Relaxed surfaces of Ag8CdAl2 (C2/m)

Miller indices refer to the conventional cell with roughly a = 14.8 Å, b = 4.2 Å, c = 6.6 Å, beta = 106.6°. A slab's termination, or an adsorbate's site, needn't be the most stable one. Unless it was free, the lattice is the bulk crystal's, which may come from another functional.

A (51-1) slab with H2O added as an adsorbate (32 Ag, 8 Al, 4 Cd, 2 H and 1 O atoms), relaxed in RPBE with the first 22 atoms held:
47
Lattice="7.9265 0 0 0.3662 10.5082 0 0 0 21.8246" pbc="T T F"
Cd 0.008 0.03 5.786
Ag 7.417 3.085 5.901
Ag 4.533 3.901 5.929
Ag 5.132 0.962 6.01
Ag 2.288 2.001 5.998
Ag 3.785 6.66 5.965
Ag 0.903 7.415 5.987
Ag 3.243 9.523 6.036
Al 1.744 4.766 6.128
Al 6.642 5.731 6.06
Ag 6.1 8.454 6.147
Al 4.353 8.379 8.343
Ag 0.589 1.665 8.412
Cd 5.669 2.665 8.387
Ag 2.836 3.637 8.437
Ag 7.934 4.651 8.437
Ag 1.466 9.292 8.386
Ag 3.41 0.614 8.491
Ag 5.141 5.672 8.459
Ag 2.256 6.51 8.501
Al 7.355 7.389 8.551
Ag 6.535 10.109 8.557
Al 1.717 0.548 10.766
Ag 6.822 1.416 10.796
Ag 5.673 7.323 10.824
Ag 2.918 8.337 10.758
Ag 3.929 2.275 10.852
Ag 1.134 3.287 10.907
Ag 6.257 4.272 10.931
Cd 3.418 5.272 10.917
Ag 0.558 6.274 10.893
Ag 7.981 9.154 10.948
Al 5.092 10.091 10.985
Ag 3.353 9.998 13.168
Ag 0.254 0.54 13.296
Ag 5.308 1.297 13.325
Al 2.439 2.216 13.254
Ag 6.807 5.946 13.308
Ag 3.959 6.98 13.306
Ag 6.209 8.936 13.278
Ag 4.549 4.044 13.387
Ag 1.675 4.886 13.405
Al 7.375 3.179 13.526
Cd 1.151 7.917 13.547
O 7.321 3.269 15.801
H 6.503 2.794 16.045
H 7.154 4.202 16.037

A (51-1) slab with NH3 added as an adsorbate (32 Ag, 8 Al, 4 Cd, 3 H and 1 N atoms), relaxed in RPBE with the first 22 atoms held:
48
Lattice="7.9265 0 0 0.3662 10.5082 0 0 0 21.8246" pbc="T T F"
Cd 0.008 0.03 5.786
Ag 7.417 3.085 5.901
Ag 4.533 3.901 5.929
Ag 5.132 0.962 6.01
Ag 2.288 2.001 5.998
Ag 3.785 6.66 5.965
Ag 0.903 7.415 5.987
Ag 3.243 9.523 6.036
Al 1.744 4.766 6.128
Al 6.642 5.731 6.06
Ag 6.1 8.454 6.147
Al 4.353 8.379 8.343
Ag 0.589 1.665 8.412
Cd 5.669 2.665 8.387
Ag 2.836 3.637 8.437
Ag 7.934 4.651 8.437
Ag 1.466 9.292 8.386
Ag 3.41 0.614 8.491
Ag 5.141 5.672 8.459
Ag 2.256 6.51 8.501
Al 7.355 7.389 8.551
Ag 6.535 10.109 8.557
Al 1.717 0.551 10.76
Ag 6.817 1.416 10.786
Ag 5.673 7.328 10.821
Ag 2.918 8.339 10.76
Ag 3.927 2.28 10.853
Ag 1.129 3.287 10.909
Ag 6.257 4.273 10.934
Cd 3.422 5.273 10.919
Ag 0.558 6.276 10.891
Ag 7.983 9.158 10.947
Al 5.09 10.095 10.984
Al 2.44 2.23 13.243
Ag 3.354 10.007 13.169
Ag 0.255 0.569 13.28
Ag 5.314 1.306 13.321
Ag 6.81 5.949 13.306
Ag 3.964 6.989 13.307
Ag 6.211 8.945 13.276
Ag 4.56 4.052 13.406
Ag 1.681 4.895 13.389
Cd 1.151 7.927 13.538
Al 7.353 3.201 13.655
N 7.445 3.24 15.829
H 6.952 2.431 16.22
H 0.489 3.209 16.159
H 7.011 4.089 16.206

A (51-1) slab with NH3 added as an adsorbate (32 Ag, 8 Al, 4 Cd, 3 H and 1 N atoms), relaxed in RPBE with the first 22 atoms held:
48
Lattice="7.9265 0 0 0.3662 10.5082 0 0 0 21.8246" pbc="T T F"
Cd 0.008 0.03 5.786
Ag 7.417 3.085 5.901
Ag 4.533 3.901 5.929
Ag 5.132 0.962 6.01
Ag 2.288 2.001 5.998
Ag 3.785 6.66 5.965
Ag 0.903 7.415 5.987
Ag 3.243 9.523 6.036
Al 1.744 4.766 6.128
Al 6.642 5.731 6.06
Ag 6.1 8.454 6.147
Al 4.353 8.379 8.343
Ag 0.589 1.665 8.412
Cd 5.669 2.665 8.387
Ag 2.836 3.637 8.437
Ag 7.934 4.651 8.437
Ag 1.466 9.292 8.386
Ag 3.41 0.614 8.491
Ag 5.141 5.672 8.459
Ag 2.256 6.51 8.501
Al 7.355 7.389 8.551
Ag 6.535 10.109 8.557
Al 1.719 0.534 10.746
Ag 2.937 8.339 10.734
Ag 6.834 1.415 10.796
Ag 3.94 2.248 10.84
Ag 1.149 3.277 10.902
Ag 6.238 4.273 10.873
Cd 3.412 5.248 10.912
Ag 0.568 6.26 10.893
Ag 5.687 7.306 10.866
Ag 7.966 9.143 10.997
Al 5.161 10.045 11.056
Ag 3.337 9.992 13.129
Al 7.356 3.158 13.203
Ag 0.282 0.548 13.294
Ag 5.301 1.292 13.313
Al 2.485 2.203 13.254
Ag 6.84 5.89 13.294
Ag 3.962 6.928 13.273
Ag 4.571 4.037 13.408
Ag 1.69 4.834 13.448
Ag 6.213 8.912 13.398
Cd 1.211 7.865 13.484
N 6.127 8.806 15.92
H 5.159 8.954 16.213
H 6.437 7.919 16.323
H 6.69 9.551 16.336

A (51-1) slab (32 Ag, 8 Al and 4 Cd atoms), relaxed in RPBE with the first 22 atoms held:
44
Lattice="7.9265 0 0 0.3662 10.5082 0 0 0 21.8246" pbc="T T F"
Cd 0.008 0.03 5.786
Ag 7.417 3.085 5.901
Ag 4.533 3.901 5.929
Ag 5.132 0.962 6.01
Ag 2.288 2.001 5.998
Ag 3.785 6.66 5.965
Ag 0.903 7.415 5.987
Ag 3.243 9.523 6.036
Al 1.744 4.766 6.128
Al 6.642 5.731 6.06
Ag 6.1 8.454 6.147
Al 4.353 8.379 8.343
Ag 0.589 1.665 8.412
Cd 5.669 2.665 8.387
Ag 2.836 3.637 8.437
Ag 7.934 4.651 8.437
Ag 1.466 9.292 8.386
Ag 3.41 0.614 8.491
Ag 5.141 5.672 8.459
Ag 2.256 6.51 8.501
Al 7.355 7.389 8.551
Ag 6.535 10.109 8.557
Al 1.723 0.54 10.777
Ag 6.826 1.418 10.815
Ag 5.671 7.313 10.833
Ag 2.92 8.334 10.754
Ag 3.937 2.263 10.856
Ag 1.143 3.281 10.894
Ag 6.236 4.287 10.888
Cd 3.405 5.267 10.925
Ag 0.556 6.264 10.911
Ag 7.981 9.147 10.948
Al 5.101 10.078 10.998
Al 7.349 3.151 13.198
Ag 3.352 9.969 13.178
Ag 0.262 0.507 13.32
Al 2.451 2.185 13.258
Ag 6.801 5.917 13.327
Ag 3.948 6.963 13.309
Ag 6.211 8.91 13.286
Ag 5.298 1.266 13.351
Ag 4.55 4.024 13.394
Ag 1.665 4.843 13.438
Cd 1.147 7.892 13.566
